Relaxed structures from a DFT study of these cases:
- 2,2,6,6-tetramethyl-3,5-heptanedione (enol) adsorbed on amorphous Al2O3 with 7.2 OH per nm²
- the reaction OH* + Hthd → thd* + H2O (Hthd = 2,2,6,6-tetramethyl-3,5-heptanedione (enol)) on amorphous Al2O3 with 7.2 OH per nm²
- the reaction Hthd → thd* + H* (by O-H scission; Hthd = 2,2,6,6-tetramethyl-3,5-heptanedione (enol)) on amorphous Al2O3 with 7.2 OH per nm²

They can include metastable forms and reference structures, such as a clean host or a free molecule. Learned potentials proposed many of the starting structures, and made any amorphous part.

A slab (Al72C11H48O124), relaxed in r2SCAN+rVV10 with the first 104 atoms held:
255
Lattice="14.9465 0 0 -0.4733 14.8365 0 0 0 35" pbc="T T F"
H 10.179 3.767 6
H 2.469 11.185 6
H 1.038 0.044 6.198
H 8.275 7.462 6.198
H 3.041 3.541 6.731
H 10.277 10.959 6.731
O 0.355 0.411 6.761
O 10.582 3.503 6.828
O 7.592 7.829 6.761
O 2.872 10.921 6.828
H 12.92 3.476 7.071
H 5.21 10.894 7.071
O 3.419 3.941 7.52
O 10.655 11.36 7.52
H 5.532 0.909 7.611
H 12.769 8.327 7.611
O 12.959 4.206 7.703
H 6.51 6.627 7.696
O 5.249 11.624 7.703
H 13.746 14.045 7.696
O 0.908 3.279 7.923
O 9.609 5.759 7.856
O 8.144 10.697 7.923
O 1.899 13.177 7.856
O 2.869 1.349 8.008
O 5.553 1.782 8.013
O 10.106 8.767 8.008
O 12.79 9.2 8.013
O 9.796 0.95 8.106
Al 0.861 1.464 8.097
Al 9.611 2.621 8.104
O 7.967 3.343 8.13
Al 11.228 4.802 8.081
O 2.086 8.368 8.106
Al 8.097 8.882 8.097
Al 1.901 10.039 8.104
O 0.257 10.761 8.13
Al 3.518 12.22 8.081
O 6.422 5.827 8.281
O 13.659 13.245 8.281
Al 8.092 5.105 8.485
Al 0.382 12.523 8.485
Al 4.02 2.601 8.626
O 11.853 6.381 8.639
Al 11.257 10.019 8.626
O 4.143 13.8 8.639
O 14.058 1.818 8.656
O 6.348 9.236 8.656
Al 2.06 4.405 8.78
Al 10.14 7.227 8.85
Al 9.296 11.824 8.78
Al 2.43 14.646 8.85
Al 14.329 3.702 8.858
Al 6.62 11.12 8.858
O 3.364 5.818 9.201
O 10.6 13.236 9.201
Al 6.812 2.434 9.336
O 10.482 3.667 9.326
Al 14.048 9.853 9.336
O 2.772 11.086 9.326
Al 10.332 0.011 9.432
O 1.192 0.202 9.424
Al 2.622 7.429 9.432
O 8.428 7.62 9.424
O 5.396 3.583 9.509
O 0.506 5.039 9.528
Al 5.085 5.312 9.5
O 12.633 11.001 9.509
O 7.743 12.458 9.528
Al 12.322 12.73 9.5
O 2.82 3.28 9.972
O 10.057 10.698 9.972
Al 12.64 7.015 10.114
Al 4.93 14.433 10.114
O 6.635 0.832 10.174
Al 13.199 1.684 10.16
O 8.344 5.219 10.245
O 13.872 8.251 10.174
Al 5.489 9.102 10.16
O 0.634 12.638 10.245
O 11.574 0.961 10.329
O 3.864 8.38 10.329
O 13.266 3.426 10.36
O 5.556 10.844 10.36
O 3.74 0.205 10.503
O 10.977 7.623 10.503
O 8.234 2.634 10.619
O 0.524 10.052 10.619
Al 7.493 6.852 10.739
O 1.411 7.275 10.674
Al -0.216 14.27 10.739
O 8.648 14.694 10.674
Al 9.451 3.925 10.781
Al 1.741 11.344 10.781
O 5.783 6.028 10.955
O 13.02 13.446 10.955
O 13.334 5.786 11.122
O 5.624 13.205 11.122
Al 0.322 5.853 11.183
Al 7.559 13.271 11.183
O 14.385 0.993 11.252
O 6.675 8.411 11.252
Al 7.978 1.094 11.604
Al 0.268 8.512 11.604
Al 2.673 3.568 11.643
Al 9.89 10.978 11.64
Al 12.518 4.33 11.693
Al 4.795 11.754 11.701
O 10.715 4.451 11.948
O 2.985 11.88 11.955
Al 2.942 0.428 12.085
Al 11.053 0.909 12.087
Al 10.19 7.833 12.097
Al 3.339 8.334 12.085
O 1.13 4.381 12.186
O 8.622 6.956 12.216
O 8.356 11.781 12.219
O 0.911 14.355 12.214
O 4.01 4.357 12.516
O 11.24 11.755 12.49
O 9.553 1.691 12.568
O 2.807 2.116 12.577
O 0.147 6.914 12.618
O 1.835 9.108 12.568
O 10.088 9.527 12.576
O 7.373 14.342 12.616
O 12.373 2.013 12.679
Al 5.213 5.767 12.703
O 4.641 9.453 12.672
Al 12.416 13.159 12.681
O 6.657 1.727 12.77
O 13.876 9.096 12.778
Al 13.969 1.225 12.898
Al 6.253 8.682 12.892
O 3.747 6.929 13.081
O 10.953 14.324 13.065
O 11.391 7.171 13.174
O 3.698 14.66 13.151
O 6.657 4.807 13.348
O 13.873 12.177 13.319
O 12.731 4.493 13.494
O 4.96 11.96 13.509
O 13.462 14.473 13.531
O 6.255 7.11 13.576
Al 0.103 13.701 13.707
Al 5.439 0.822 13.77
Al 6.664 3.143 13.834
Al 10.858 4.834 13.796
Al 7.871 6.373 13.761
Al 12.657 8.188 13.8
Al 13.87 10.52 13.828
Al 3.097 12.264 13.814
Al 0.692 3.829 13.857
Al 7.915 11.227 13.919
O 14.52 2.478 13.97
O 6.712 9.959 13.969
Al 10.884 10.812 14.017
Al 3.68 3.449 14.056
Al 9.481 2.046 14.31
O 9.135 5.18 14.338
Al 0.335 6.865 14.319
Al 1.755 9.463 14.308
O 1.372 12.568 14.348
Al 7.572 14.284 14.319
O 5.077 2.481 14.503
Al 12.56 2.757 14.462
O 10.805 3.152 14.525
O 12.292 9.864 14.491
Al 4.839 10.22 14.46
O 3.066 10.582 14.534
H 8.702 4.27 14.654
H 0.948 11.655 14.66
O 8.095 2.951 14.799
O 2.066 3.135 14.793
O 0.124 5.187 14.801
O 0.351 10.338 14.805
O 9.285 10.482 14.799
O 7.328 12.618 14.813
O 1.314 0.047 14.923
O 9.486 0.324 14.883
O 3.963 5.106 14.937
Al 3.504 6.986 14.94
O 13.628 7.191 14.925
O 1.779 7.74 14.876
O 11.13 12.479 14.899
Al 10.723 14.373 14.932
O 5.916 14.657 14.907
O 8.676 7.514 14.973
Al 13.188 5.394 15.083
Al 5.418 12.894 15.066
O 12.298 1.065 15.19
O 11.43 5.671 15.321
O 4.59 8.532 15.256
O 3.639 13.222 15.296
Al 1.514 1.65 15.637
Al 9.92 6.452 15.835
O 13.139 3.749 15.933
H 4.041 5.054 15.906
Al 9.033 9.079 15.921
O 5.292 11.274 15.905
H 11.125 12.388 15.867
Al 2.135 13.954 15.867
H 12.516 0.99 16.128
H 4.417 8.563 16.212
H 13.943 3.351 16.333
O 10.55 8.137 16.29
H 6.674 8.505 16.282
O 3.008 0.891 16.372
O 3.554 6.791 16.731
O 7.407 8.935 16.739
H 5.775 11.096 16.739
O 10.783 14.093 16.711
O 0.347 2.205 16.799
H 11.134 8.368 17.013
H 11.915 10.353 17.025
H 3.603 1.193 17.058
H 2.73 6.818 17.217
H 10.073 14.46 17.238
O 9.22 5.799 17.263
O 1.489 13.286 17.312
H 7.141 9.725 17.368
O 9.433 10.188 17.416
H 9.42 4.906 17.537
H 12.181 12.047 17.495
H 1.518 12.343 17.467
H 0.159 1.651 17.558
H 6.356 14.011 17.629
H 4.972 12.882 17.78
C 12.124 11.02 17.863
O 6.691 10.873 18.068
H 13.11 10.762 18.256
C 5.65 13.543 18.323
C 9.655 10.959 18.396
C 7.3 11.741 18.776
H 5.043 14.338 18.762
H 10.98 8.723 19.008
C 11.077 10.92 18.978
C 8.68 11.77 18.997
C 6.388 12.783 19.44
H 11.242 13.011 19.55
C 11.185 9.554 19.685
H 4.807 11.312 19.699
H 9.036 12.478 19.723
H 7.859 14.371 19.732
C 11.364 12.022 19.997
H 12.19 9.431 20.093
H 12.4 11.935 20.331
C 5.359 12.034 20.299
C 7.132 13.795 20.309
H 10.469 9.484 20.507
H 4.651 12.745 20.729
H 6.414 14.499 20.733
H 10.727 11.945 20.879
H 5.849 11.501 21.117
H 7.651 13.313 21.14

A slab (Al72C11H46O123), relaxed in r2SCAN+rVV10 with the first 104 atoms held:
252
Lattice="14.9465 0 0 -0.4733 14.8365 0 0 0 35" pbc="T T F"
H 10.179 3.767 6
H 2.469 11.185 6
H 1.038 0.044 6.199
H 8.275 7.462 6.199
H 3.041 3.541 6.731
H 10.277 10.959 6.731
O 0.355 0.411 6.761
O 10.582 3.503 6.829
O 7.592 7.829 6.761
O 2.872 10.921 6.829
H 12.92 3.476 7.071
H 5.21 10.895 7.071
O 3.419 3.941 7.52
O 10.655 11.36 7.52
H 5.532 0.909 7.611
H 12.769 8.327 7.611
O 12.959 4.206 7.703
H 6.51 6.627 7.696
O 5.249 11.624 7.703
H 13.746 14.045 7.696
O 0.907 3.279 7.923
O 9.609 5.759 7.856
O 8.144 10.697 7.923
O 1.899 13.177 7.856
O 2.869 1.349 8.008
O 5.553 1.782 8.013
O 10.105 8.767 8.008
O 12.79 9.2 8.013
O 9.796 0.95 8.106
Al 0.861 1.464 8.097
Al 9.611 2.621 8.104
O 7.967 3.343 8.13
Al 11.228 4.802 8.081
O 2.086 8.368 8.106
Al 8.097 8.883 8.097
Al 1.901 10.039 8.104
O 0.257 10.761 8.13
Al 3.518 12.22 8.081
O 6.423 5.827 8.281
O 13.659 13.245 8.281
Al 8.091 5.105 8.485
Al 0.382 12.523 8.485
Al 4.02 2.601 8.626
O 11.853 6.381 8.639
Al 11.257 10.019 8.626
O 4.143 13.8 8.639
O 14.057 1.818 8.656
O 6.348 9.236 8.656
Al 2.06 4.405 8.78
Al 10.14 7.227 8.85
Al 9.296 11.824 8.78
Al 2.43 14.646 8.85
Al 14.329 3.701 8.858
Al 6.619 11.12 8.858
O 3.364 5.818 9.201
O 10.6 13.236 9.201
Al 6.812 2.434 9.336
O 10.482 3.667 9.326
Al 14.049 9.853 9.336
O 2.772 11.086 9.326
Al 10.332 0.011 9.432
O 1.192 0.202 9.424
Al 2.622 7.429 9.432
O 8.428 7.62 9.424
O 5.396 3.583 9.509
O 0.506 5.039 9.528
Al 5.085 5.312 9.5
O 12.633 11.001 9.509
O 7.743 12.458 9.528
Al 12.322 12.73 9.5
O 2.82 3.28 9.972
O 10.057 10.698 9.972
Al 12.64 7.015 10.114
Al 4.93 14.433 10.114
O 6.635 0.832 10.174
Al 13.199 1.684 10.16
O 8.344 5.219 10.245
O 13.872 8.251 10.174
Al 5.489 9.102 10.16
O 0.634 12.638 10.245
O 11.574 0.961 10.329
O 3.864 8.38 10.329
O 13.266 3.426 10.36
O 5.556 10.844 10.36
O 3.74 0.205 10.503
O 10.977 7.623 10.503
O 8.234 2.634 10.619
O 0.524 10.053 10.619
Al 7.493 6.852 10.739
O 1.411 7.275 10.674
Al -0.217 14.27 10.739
O 8.648 14.694 10.674
Al 9.451 3.925 10.781
Al 1.741 11.344 10.781
O 5.783 6.028 10.955
O 13.02 13.446 10.955
O 13.334 5.786 11.122
O 5.624 13.205 11.122
Al 0.323 5.853 11.183
Al 7.559 13.271 11.183
O 14.385 0.993 11.252
O 6.675 8.411 11.252
Al 7.978 1.094 11.604
Al 0.268 8.512 11.604
Al 2.652 3.559 11.639
Al 9.884 10.977 11.648
Al 12.511 4.332 11.698
Al 4.819 11.744 11.705
O 2.998 11.884 11.942
O 10.707 4.457 11.956
Al 2.928 0.425 12.076
Al 11.049 0.917 12.085
Al 10.178 7.833 12.09
Al 3.342 8.326 12.085
O 1.118 4.384 12.188
O 8.623 6.93 12.21
O 8.351 11.805 12.213
O 0.901 14.356 12.234
O 4.006 4.328 12.493
O 11.238 11.76 12.503
O 9.552 1.699 12.572
O 2.773 2.106 12.573
O 0.138 6.919 12.619
O 1.84 9.11 12.569
O 10.062 9.522 12.582
O 7.378 14.339 12.624
O 12.368 2.031 12.678
Al 5.186 5.745 12.686
O 4.66 9.418 12.665
Al 12.422 13.169 12.689
O 6.636 1.71 12.754
O 13.883 9.118 12.78
Al 13.965 1.236 12.898
Al 6.256 8.646 12.9
O 3.711 6.897 13.059
O 10.962 14.336 13.064
O 11.385 7.202 13.179
O 3.646 14.656 13.179
O 6.647 4.758 13.319
O 13.894 12.193 13.333
O 12.701 4.518 13.511
O 6.231 7.052 13.526
O 5.028 11.877 13.481
O 13.471 14.486 13.542
Al 7.819 6.279 13.705
Al 0.107 13.696 13.73
Al 5.444 0.773 13.755
Al 6.649 3.105 13.837
Al 10.832 4.845 13.812
Al 12.66 8.215 13.787
Al 13.893 10.533 13.841
Al 3.2 12.242 13.782
Al 0.68 3.846 13.863
Al 7.872 11.294 13.904
O 14.503 2.496 13.972
Al 3.679 3.442 14.039
O 6.816 9.888 13.977
Al 10.896 10.848 14.043
Al 9.478 2.04 14.318
O 9.108 5.153 14.34
Al 0.335 6.879 14.322
Al 1.779 9.472 14.312
Al 7.542 14.283 14.333
Al 4.866 10.22 14.434
O 1.439 12.61 14.389
O 5.057 2.444 14.504
Al 12.553 2.777 14.464
O 10.794 3.164 14.543
O 12.302 9.884 14.501
O 3.093 10.581 14.528
H 8.688 4.246 14.664
H 1.023 11.689 14.689
O 8.075 2.92 14.81
O 2.062 3.148 14.781
O 0.101 5.202 14.801
O 0.382 10.368 14.805
O 9.278 10.566 14.786
O 9.483 0.317 14.879
O 3.989 5.081 14.905
Al 3.506 6.98 14.926
O 13.622 7.217 14.921
O 8.559 7.454 14.914
O 1.78 7.749 14.881
O 11.197 12.507 14.915
O 7.335 12.634 14.903
Al 10.724 14.391 14.93
O 5.92 14.688 14.927
O 1.283 0.015 15.029
Al 13.161 5.435 15.084
O 12.294 1.086 15.19
O 4.594 8.501 15.16
O 3.719 13.164 15.237
O 11.387 5.746 15.333
Al 5.476 12.922 15.492
Al 1.555 1.665 15.639
Al 8.743 9.066 15.612
Al 2.281 13.999 15.726
Al 9.873 6.537 15.848
O 13.115 3.786 15.942
H 4.02 5.034 15.877
O 5.401 11.115 15.945
H 11.227 12.456 15.887
H 12.448 1.02 16.142
H 4.852 8.435 16.087
O 3.136 0.933 16.232
H 13.932 3.419 16.337
O 10.28 8.321 16.303
H 3.985 1.349 16.399
H 6.181 10.714 16.379
O 3.563 6.667 16.69
O 10.81 14.132 16.713
O 0.427 2.227 16.829
O 7.597 9.573 16.817
H 10.858 8.625 17.002
H 10.062 14.414 17.239
H 7.029 0.942 17.287
O 9.206 5.896 17.296
H 2.928 7.104 17.255
O 5.351 13.446 17.253
O 2.026 13.337 17.352
H 0.15 1.639 17.533
H 9.375 4.987 17.538
H 7.415 8.966 17.536
H 7.695 13.598 17.961
C 6.818 1.12 18.343
H 0.461 11.682 18.33
H -0.149 14.134 18.279
H 5.926 1.748 18.42
C 5.018 13.909 18.371
C 2.455 13.468 18.557
H 7.652 1.674 18.778
C 3.738 13.819 18.982
C 7.434 13.794 19.002
C 6.154 14.633 19.11
C 0.221 14.247 19.299
H 1.053 0.434 19.44
C 0.814 11.808 19.352
H 1.596 11.069 19.54
H 7.319 12.831 19.505
H 8.26 14.328 19.477
C 1.343 13.234 19.585
H -0.014 11.612 20.037
H 3.772 14.055 20.031
H 14.335 14.08 19.985
C 6.347 0.107 20.578
H 5.496 0.779 20.699
H 7.218 0.606 21.008
C 1.781 13.37 21.041
H 5.691 14.037 21.159
H 2.586 12.676 21.287
H 2.108 14.384 21.279
H 0.934 13.139 21.69

A slab (Al72C11H46O123), relaxed in r2SCAN+rVV10 with the first 104 atoms held:
252
Lattice="14.9465 0 0 -0.4733 14.8365 0 0 0 35" pbc="T T F"
H 10.179 3.767 6
H 2.469 11.185 6
H 1.038 0.044 6.198
H 8.275 7.462 6.198
H 3.041 3.541 6.731
H 10.277 10.959 6.731
O 0.355 0.411 6.761
O 10.582 3.503 6.828
O 7.592 7.829 6.761
O 2.872 10.921 6.828
H 12.92 3.476 7.071
H 5.21 10.894 7.071
O 3.419 3.941 7.52
O 10.655 11.36 7.52
H 5.532 0.909 7.611
H 12.769 8.327 7.611
O 12.959 4.206 7.703
H 6.51 6.627 7.696
O 5.249 11.624 7.703
H 13.746 14.045 7.696
O 0.908 3.279 7.923
O 9.609 5.759 7.856
O 8.144 10.697 7.923
O 1.899 13.177 7.856
O 2.869 1.349 8.008
O 5.553 1.782 8.013
O 10.106 8.767 8.008
O 12.79 9.2 8.013
O 9.796 0.95 8.106
Al 0.861 1.464 8.097
Al 9.611 2.621 8.104
O 7.967 3.343 8.13
Al 11.228 4.802 8.081
O 2.086 8.368 8.106
Al 8.097 8.882 8.097
Al 1.901 10.039 8.104
O 0.257 10.761 8.13
Al 3.518 12.22 8.081
O 6.422 5.827 8.281
O 13.659 13.245 8.281
Al 8.092 5.105 8.485
Al 0.382 12.523 8.485
Al 4.02 2.601 8.626
O 11.853 6.381 8.639
Al 11.257 10.019 8.626
O 4.143 13.8 8.639
O 14.058 1.818 8.656
O 6.348 9.236 8.656
Al 2.06 4.405 8.78
Al 10.14 7.227 8.85
Al 9.296 11.824 8.78
Al 2.43 14.646 8.85
Al 14.329 3.702 8.858
Al 6.62 11.12 8.858
O 3.364 5.818 9.201
O 10.6 13.236 9.201
Al 6.812 2.434 9.336
O 10.482 3.667 9.326
Al 14.048 9.853 9.336
O 2.772 11.086 9.326
Al 10.332 0.011 9.432
O 1.192 0.202 9.424
Al 2.622 7.429 9.432
O 8.428 7.62 9.424
O 5.396 3.583 9.509
O 0.506 5.039 9.528
Al 5.085 5.312 9.5
O 12.633 11.001 9.509
O 7.743 12.458 9.528
Al 12.322 12.73 9.5
O 2.82 3.28 9.972
O 10.057 10.698 9.972
Al 12.64 7.015 10.114
Al 4.93 14.433 10.114
O 6.635 0.832 10.174
Al 13.199 1.684 10.16
O 8.344 5.219 10.245
O 13.872 8.251 10.174
Al 5.489 9.102 10.16
O 0.634 12.638 10.245
O 11.574 0.961 10.329
O 3.864 8.38 10.329
O 13.266 3.426 10.36
O 5.556 10.844 10.36
O 3.74 0.205 10.503
O 10.977 7.623 10.503
O 8.234 2.634 10.619
O 0.524 10.052 10.619
Al 7.493 6.852 10.739
O 1.411 7.275 10.674
Al -0.216 14.27 10.739
O 8.648 14.694 10.674
Al 9.451 3.925 10.781
Al 1.741 11.344 10.781
O 5.783 6.028 10.955
O 13.02 13.446 10.955
O 13.334 5.786 11.122
O 5.624 13.205 11.122
Al 0.322 5.853 11.183
Al 7.559 13.271 11.183
O 14.385 0.993 11.252
O 6.675 8.411 11.252
Al 7.978 1.094 11.604
Al 0.268 8.512 11.604
Al 2.653 3.559 11.639
Al 9.883 10.975 11.647
Al 12.511 4.332 11.698
Al 4.819 11.744 11.704
O 2.999 11.883 11.94
O 10.707 4.457 11.955
Al 2.931 0.425 12.077
Al 11.05 0.917 12.085
Al 10.177 7.832 12.089
Al 3.343 8.325 12.084
O 1.118 4.383 12.189
O 8.623 6.93 12.209
O 8.349 11.803 12.211
O 0.902 14.359 12.231
O 4.004 4.331 12.496
O 11.237 11.76 12.499
O 9.553 1.699 12.571
O 2.776 2.106 12.572
O 0.139 6.92 12.62
O 1.841 9.109 12.568
O 10.061 9.521 12.582
O 7.382 14.337 12.627
O 12.369 2.031 12.677
Al 5.186 5.747 12.685
O 4.66 9.419 12.666
Al 12.421 13.17 12.689
O 6.639 1.706 12.758
O 13.875 9.115 12.772
Al 13.965 1.236 12.898
Al 6.256 8.648 12.901
O 3.712 6.899 13.061
O 10.964 14.337 13.064
O 11.382 7.197 13.179
O 3.647 14.654 13.185
O 6.648 4.761 13.316
O 13.891 12.192 13.33
O 12.702 4.519 13.51
O 6.231 7.054 13.527
O 5.025 11.878 13.481
O 13.473 14.486 13.543
Al 7.819 6.28 13.704
Al 0.109 13.697 13.726
Al 5.441 0.778 13.764
Al 6.65 3.107 13.833
Al 10.833 4.848 13.812
Al 12.657 8.211 13.785
Al 13.888 10.53 13.83
Al 3.198 12.244 13.78
Al 0.681 3.845 13.864
Al 7.87 11.299 13.902
O 14.504 2.494 13.974
Al 3.679 3.444 14.042
O 6.813 9.893 13.981
Al 10.897 10.85 14.04
Al 9.48 2.042 14.316
O 9.109 5.158 14.345
Al 0.335 6.878 14.323
Al 1.779 9.469 14.309
Al 7.542 14.286 14.337
Al 4.863 10.225 14.433
O 1.436 12.603 14.366
O 5.06 2.452 14.5
Al 12.554 2.778 14.464
O 10.796 3.165 14.541
O 12.3 9.881 14.499
O 3.089 10.582 14.533
H 8.686 4.242 14.66
H 1.023 11.69 14.664
O 8.081 2.931 14.802
O 2.061 3.144 14.782
O 0.102 5.201 14.802
O 0.375 10.356 14.793
O 9.278 10.572 14.783
O 9.487 0.319 14.88
O 3.981 5.085 14.912
Al 3.507 6.983 14.928
O 13.621 7.217 14.92
O 8.559 7.458 14.911
O 1.78 7.748 14.884
O 11.202 12.506 14.91
O 7.333 12.636 14.905
Al 10.725 14.391 14.931
O 5.919 14.689 14.932
O 1.291 0.009 15.029
Al 13.161 5.433 15.085
O 12.295 1.086 15.191
O 4.594 8.506 15.161
O 3.71 13.152 15.245
O 11.389 5.744 15.336
Al 5.474 12.945 15.5
Al 1.552 1.661 15.64
Al 8.754 9.068 15.604
Al 2.283 14 15.746
Al 9.872 6.534 15.845
O 13.116 3.785 15.942
H 4.015 5.038 15.884
H 11.231 12.457 15.883
O 5.397 11.122 15.956
H 12.466 1.016 16.139
H 4.837 8.44 16.093
O 3.124 0.925 16.244
H 13.931 3.416 16.338
O 10.289 8.321 16.293
H 6.192 10.713 16.355
H 3.951 1.307 16.54
O 3.57 6.685 16.697
O 10.817 14.118 16.711
O 0.421 2.225 16.826
O 7.614 9.572 16.82
H 10.888 8.63 16.971
H 0.555 11.116 17.193
H 10.078 14.41 17.244
O 9.199 5.913 17.299
H 2.906 7.091 17.253
O 1.997 13.299 17.34
O 5.293 13.477 17.278
H 9.315 4.995 17.535
H 7.437 8.941 17.52
H 0.174 1.662 17.561
H 7.675 12.292 17.74
H 1.705 10.066 18.027
C 0.873 10.761 18.173
H -0.238 13.266 18.303
H 7.545 13.975 18.268
C 2.418 12.655 18.366
C 5.012 12.918 18.378
H 0.043 10.213 18.625
C 7.516 12.938 18.606
C 3.727 12.553 18.844
H 6.17 10.496 18.855
C 1.285 11.923 19.097
C 6.197 12.623 19.315
H 8.344 12.774 19.3
C 0.098 12.883 19.265
C 6.199 11.144 19.732
H 14.21 12.356 19.732
H 3.776 12.044 19.792
H 0.366 13.728 19.903
H 7.118 10.929 20.283
H 6.065 14.572 20.286
H 2.433 10.585 20.388
H 5.358 10.892 20.378
C 1.667 11.358 20.463
C 6.063 13.515 20.56
H 0.785 10.897 20.913
H 2.017 12.138 21.144
H 5.145 13.307 21.11
H 6.91 13.336 21.226
